Relaxed surfaces of Y2CuSi3 (Fmmm)

Miller indices refer to the conventional cell with roughly a = 8.1 Å, b = 8.0 Å, c = 13.9 Å. A slab's termination, or an adsorbate's site, needn't be the most stable one. Unless it was free, the lattice is the bulk crystal's, which may come from another functional.

A (111) slab with N added as an adsorbate (Cu4NSi12Y8), relaxed in RPBE with the first 14 atoms held:
25
Lattice="5.7477 0 0 -2.8222 7.5422 0 0 0 24.1328" pbc="T T F"
Si 1.334 0.488 6.424
Si -0.088 4.279 6.445
Y 4.42 1.656 6.886
Y 2.982 5.415 6.876
Si 1.497 2.704 7.214
Cu 0.039 6.476 7.239
Cu 2.894 3.231 9.01
Si 1.466 7.002 8.992
Y 0.065 4.331 9.519
Y 1.444 0.528 9.562
Si 4.322 1.653 9.891
Si 2.921 5.361 9.909
Si 0.005 2.181 11.723
Si -1.396 5.889 11.742
Y 1.464 6.997 12.033
Y 2.854 3.213 12.117
Si 1.464 0.541 12.607
Cu 0.004 4.306 12.654
Cu 2.928 1.106 14.297
Si 1.456 4.791 14.39
Y 0.028 2.005 14.941
Y -1.575 6.001 14.889
Si 3.021 3.25 15.235
Si 1.401 7.004 15.256
N 2.921 7.535 15.889
